Relaxed structures: K0.5Na0.5TaO3/LaAl0.75Y0.25O3 on SrTiO3(001)

Each layer is strained to the substrate's lattice, and an alloy is one ordered cell. In a superlattice, the layers' middles were held while the interfaces relaxed.

Bulk K0.5Na0.5TaO3, strained in its (001) plane, started from a⁻a⁻c⁺ tilts (K0.5Na0.5TaO3), relaxed in r2SCAN:
{"group": "P2_1/m", "cell": {"a": 5.524, "b": 7.962, "c": 5.524, "beta": 90.0}, "sites": [["K", "2e", 0.4963, 0.25, 0.0038], ["Na", "2e", 0.0047, 0.75, 0.4951], ["O", "2e", 0.0139, 0.75, 0.0215], ["O", "2e", 0.478, 0.75, 0.4865], ["O", "4f", 0.2251, 0.018, 0.2749], ["O", "4f", 0.2701, 0.0003, 0.7701], ["Ta", "2a", 0, 0, 0], ["Ta", "2d", 0.5, 0, 0.5]]}

A superlattice of the two layers (10 Al, 5 K, 13 La, 6 Na, 72 O, 11 Ta and 3 Y atoms), relaxed in r2SCAN:
120
Lattice="5.524 0 0 0 5.524 0 -0.0306 0.2266 47.5585" pbc="T T T"
O 4.099 4.186 0.037
Ta 5.51 0.016 0.121
O 4.242 1.484 0.132
Al 2.796 2.774 0.107
K 2.777 0.021 1.979
O 2.631 2.791 1.981
O 0.115 5.443 2.018
Na 5.509 2.799 2.069
O 4.283 1.511 3.907
Ta 2.741 2.765 3.912
O 1.494 1.243 4.012
O 4.021 4.258 3.956
Ta -0.001 5.522 4.048
O 1.211 3.981 4.078
O 2.798 2.749 5.987
Na 5.5 2.75 5.995
K 2.76 5.516 5.982
O 5.492 5.549 5.994
O 4.016 1.254 7.978
O 1.226 1.536 7.979
Ta 2.762 2.762 7.979
O 4.298 3.988 7.978
O 1.508 4.27 7.979
Ta 0 5.524 7.979
Na 0 2.762 9.973
O 2.762 2.762 9.973
O 0 5.524 9.973
K 2.762 5.524 9.973
O 1.508 1.254 11.968
O 4.298 1.536 11.968
Ta 2.762 2.762 11.968
O 1.226 3.988 11.968
O 4.016 4.27 11.968
Ta 0 5.524 11.968
Na 0 2.762 13.962
O 2.762 2.762 13.962
O 0 5.524 13.962
K 2.762 5.524 13.962
O 1.501 4.27 15.934
O 4.029 1.276 15.992
O 1.231 1.534 15.959
Ta 2.758 2.772 15.961
O 4.284 4.004 15.991
Ta 0.005 5.53 15.968
Na 0.041 2.799 17.905
K 2.765 5.549 17.942
O 2.671 2.79 17.978
O 0.058 5.488 17.974
O 4.414 1.66 19.821
Ta 2.804 2.776 19.984
O 3.908 4.43 19.985
Ta 0.006 5.547 19.997
O 1.652 1.167 20.119
O 1.21 3.981 20.098
O 2.967 2.766 21.93
O 5.351 5.603 21.929
Na -0.002 2.759 22.175
La 2.788 5.518 22.202
O 1.44 1.348 23.712
O 1.393 4.184 23.688
Al 2.736 2.769 23.828
Al 0.037 5.55 23.885
O 4.13 1.379 24.022
O 4.12 4.215 24.015
La -0.004 2.737 25.67
O 2.492 2.817 25.659
La 2.759 5.515 25.765
O 0.292 5.616 25.781
O 3.916 0.981 27.601
O 4.594 3.963 27.56
Y 2.759 2.813 27.818
Al -0.014 5.574 27.814
O 0.927 1.646 28.043
O 1.569 4.625 28.084
La 0.003 2.924 29.881
O 5.168 5.521 29.88
La 2.747 5.639 29.91
O 3.075 2.854 29.984
O 1.375 1.447 31.535
O 1.35 4.227 31.575
Al 2.75 2.849 31.794
Al -0.012 5.611 31.794
O 4.15 1.471 32.013
O 4.126 4.251 32.052
O 2.422 2.849 33.588
O 0.337 0.172 33.698
La -0.021 2.775 33.673
La 2.754 5.583 33.661
O 3.934 1.079 35.473
O 4.565 4.054 35.488
Y 2.746 2.884 35.735
Al -0.016 5.646 35.735
O 0.926 1.714 35.982
O 1.557 4.689 35.997
La 2.737 0.185 37.809
La -0.012 2.993 37.797
O 5.154 5.596 37.772
O 3.069 2.919 37.882
O 1.376 1.509 39.44
O 1.332 4.291 39.461
Al 2.746 2.927 39.677
Al -0.025 5.682 39.673
O 4.156 1.556 39.899
O 4.106 4.336 39.929
O 2.427 2.936 41.472
La 2.74 5.669 41.534
O 0.31 0.213 41.584
La -0.022 2.865 41.556
O 3.922 1.143 43.353
O 4.582 4.119 43.432
Y 2.744 2.96 43.624
Al -0.004 5.726 43.568
O 0.903 1.815 43.798
O 1.586 4.795 43.86
O 5.237 0.225 45.605
La 2.75 0.254 45.683
La -0.029 3.026 45.681
O 3.001 2.913 45.773
O 1.352 4.329 47.332
O 1.431 1.577 47.379
